Relaxed crystal structures

CeIr2B2C (I4/mmm), relaxed in PBE:
{"group": "I4/mmm", "cell": {"a": 3.852, "c": 10.371}, "sites": [["Ce", "2a", 0, 0, 0], ["Ir", "4d", 0, 0.5, 0.25], ["B", "4e", 0, 0, 0.3536], ["C", "2b", 0, 0, 0.5]]}

CeTa2B6 (Immm), no spin, relaxed in PBE:
{"group": "Immm", "cell": {"a": 3.215, "b": 7.234, "c": 8.599}, "sites": [["Ce", "2a", 0, 0, 0], ["Ta", "4j", 0.5, 0, 0.3433], ["B", "8l", 0, 0.2369, 0.3043], ["B", "4h", 0, 0.1636, 0.5]]}

CeFe2B6 (Immm), relaxed in PBE:
{"group": "Immm", "cell": {"a": 3.157, "b": 6.206, "c": 8.225}, "sites": [["Ce", "2a", 0, 0, 0], ["Fe", "4j", 0.5, 0, 0.3444], ["B", "8l", 0, 0.2351, 0.3032], ["B", "4h", 0, 0.1417, 0.5]]}

CeCo2B6 (Immm), relaxed in PBE:
{"group": "Immm", "cell": {"a": 3.153, "b": 6.229, "c": 8.247}, "sites": [["Ce", "2a", 0, 0, 0], ["Co", "4j", 0.5, 0, 0.3422], ["B", "8l", 0, 0.2349, 0.3038], ["B", "4h", 0, 0.1428, 0.5]]}

CeFe2B5C (Imm2), relaxed in PBE:
{"group": "Imm2", "cell": {"a": 3.205, "b": 8.067, "c": 6.129}, "sites": [["Ce", "2a", 0, 0, 0], ["Fe", "4d", 0, 0.1588, 0.5112], ["B", "4d", 0, 0.3004, 0.2379], ["B", "4d", 0, 0.3102, 0.7769], ["B", "2b", 0, 0.5, 0.1382], ["C", "2b", 0, 0.5, 0.8618]]}
